Relaxed point defects in CuInSe2 (I-42d)

Each is one defect in a periodic cell, named by the atoms that it adds and removes. Nearby atoms may have rearranged, and its site needn't be the most stable one. Unless it was free, the lattice is the bulk crystal's, which may come from another functional.

One interstitial Pd atom (Cu12In12PdSe24, charge +2), loosely relaxed in r2SCAN:
49
Lattice="2.9021 -8.7064 -5.8347 2.9021 8.7064 -5.8347 8.7064 -2.9021 5.8347" pbc="T T T"
Cu 5.793 0.003 -11.631
Cu 5.808 -2.892 -8.779
In 8.711 -0.021 -8.754
Cu 5.783 2.908 -8.762
Se 4.393 -4.157 -7.256
Se 7.218 -1.612 -7.309
Se 4.298 1.659 -7.317
Cu 8.68 -2.899 -5.888
In 5.77 0.041 -5.861
In 5.802 -5.83 -5.789
In 11.578 0.013 -5.802
In 5.8 5.805 -5.803
Se 4.165 -7.269 -4.357
Se 13.201 -4.354 -4.364
Se 7.421 -4.331 -4.396
Se 4.166 -1.45 -4.411
Se 9.943 -1.472 -4.41
Se 7.396 1.491 -4.42
Se 4.122 4.345 -4.419
Se 9.871 -7.119 -4.294
Cu 8.674 0.015 -3.019
In 5.746 -2.938 -2.939
In 11.574 -2.886 -2.923
In 5.768 2.927 -2.94
Cu 8.591 -5.675 -2.801
Cu 3.03 -0.106 -2.793
Se 10.11 1.337 -1.57
Se 4.315 -4.534 -1.466
Se 7.24 -1.293 -1.546
Se 7.23 4.555 -1.508
Se 10.109 -10.363 -1.403
Se 7.221 -7.094 -1.443
Se 10.146 -4.5 -1.441
Se 1.443 -1.27 -1.422
Se 4.393 1.285 -1.426
Cu 5.793 -5.766 -0.018
Cu 11.607 -5.789 -0.013
In 8.719 -2.874 0.047
Cu 11.463 0.011 -0.047
Cu 5.949 0.053 0.012
In 8.661 2.949 0
Pd 8.679 -0.01 0.521
Se 10.338 -7.249 1.433
Se 7.071 -4.331 1.438
Se 4.547 -1.427 1.427
Se 10.472 -1.528 1.547
In 8.747 -5.751 2.875
Cu 5.802 -2.875 2.892
In 8.709 -0.018 3.124

One interstitial Pd atom (Cu12In12PdSe24), relaxed in r2SCAN:
49
Lattice="2.9021 -8.7064 -5.8347 2.9021 8.7064 -5.8347 8.7064 -2.9021 5.8347" pbc="T T T"
Cu 5.796 -0.021 -11.652
Cu 5.818 -2.918 -8.773
Cu 5.784 2.879 -8.758
Se 4.374 -4.165 -7.277
Se 7.257 -1.627 -7.318
Se 4.318 1.622 -7.313
In 5.801 -5.838 -5.853
Cu 8.725 -2.918 -5.885
In 5.807 0.023 -5.877
In 11.604 -0.011 -5.83
In 5.821 5.788 -5.828
Se 4.178 -7.271 -4.383
Se 13.221 -4.384 -4.386
Se 7.401 -4.342 -4.433
Se 9.972 -1.469 -4.403
Se 4.173 -1.445 -4.438
Se 7.42 1.467 -4.411
Se 4.173 4.34 -4.407
Se 9.865 -7.128 -4.28
In 5.735 -2.948 -2.992
In 5.815 -8.73 -2.946
In 11.604 -2.913 -2.946
Cu 8.709 0.021 -2.949
In 5.801 2.908 -2.937
Cu 8.544 -5.64 -2.784
Cu 3.078 -0.135 -2.77
Se 7.205 -1.313 -1.592
Se 10.207 1.34 -1.585
Se 4.333 -4.54 -1.482
Se 10.14 -4.482 -1.451
Se 7.278 4.505 -1.489
Se 10.148 -10.36 -1.439
Se 7.227 -7.113 -1.449
Se 1.466 -1.286 -1.437
Se 4.426 1.282 -1.42
Cu 5.798 -5.787 -0.015
Cu 11.589 -5.794 -0.033
In 8.723 -2.81 0.006
Cu 5.95 -0.017 0.039
Cu 11.502 0.006 -0.005
In 8.698 2.86 -0.001
Pd 8.711 0.001 0.429
Se 10.357 -7.267 1.42
Se 7.097 -4.319 1.401
Se 4.548 -1.456 1.434
Se 10.479 -1.544 1.559
In 8.77 -5.736 2.826
Cu 5.819 -2.908 2.895
In 8.704 0.001 3.028

One interstitial Pd atom (Cu12In12PdSe24, charge +1, atomic moments summing to 0.9 μB), relaxed in r2SCAN:
49
Lattice="2.9021 -8.7064 -5.8347 2.9021 8.7064 -5.8347 8.7064 -2.9021 5.8347" pbc="T T T"
Cu 5.786 -0.002 -11.625
Cu 5.806 -2.897 -8.774
In 8.706 -0.016 -8.758
Cu 5.779 2.901 -8.758
Se 4.391 -4.158 -7.255
Se 7.225 -1.608 -7.306
Se 4.296 1.653 -7.312
Cu 8.687 -2.901 -5.886
In 5.774 0.041 -5.867
In 5.803 -5.829 -5.798
In 11.585 0.01 -5.808
In 5.799 5.804 -5.809
Se 4.168 -7.265 -4.361
Se 13.196 -4.362 -4.363
Se 7.413 -4.328 -4.4
Se 9.951 -1.468 -4.408
Se 4.169 -1.446 -4.415
Se 7.396 1.49 -4.42
Se 4.133 4.346 -4.411
Se 9.867 -7.119 -4.286
In 5.739 -2.938 -2.951
Cu 8.675 0.014 -3.014
In 11.576 -2.891 -2.925
In 5.773 2.924 -2.938
Cu 8.575 -5.666 -2.793
Cu 3.036 -0.11 -2.788
Se 7.227 -1.297 -1.559
Se 10.124 1.34 -1.574
Se 4.315 -4.529 -1.468
Se 7.239 4.544 -1.5
Se 10.12 -10.357 -1.408
Se 7.219 -7.098 -1.441
Se 10.139 -4.491 -1.437
Se 1.442 -1.268 -1.421
Se 4.398 1.289 -1.422
Cu 5.794 -5.765 -0.017
Cu 11.601 -5.788 -0.017
In 8.718 -2.849 0.044
Cu 5.944 0.035 0.018
Cu 11.463 0.015 -0.034
In 8.662 2.924 0.002
Pd 8.677 -0.017 0.51
Se 10.338 -7.248 1.436
Se 7.076 -4.322 1.434
Se 4.539 -1.429 1.432
Se 10.473 -1.526 1.559
In 8.746 -5.744 2.868
Cu 5.802 -2.876 2.895
In 8.706 -0.008 3.104
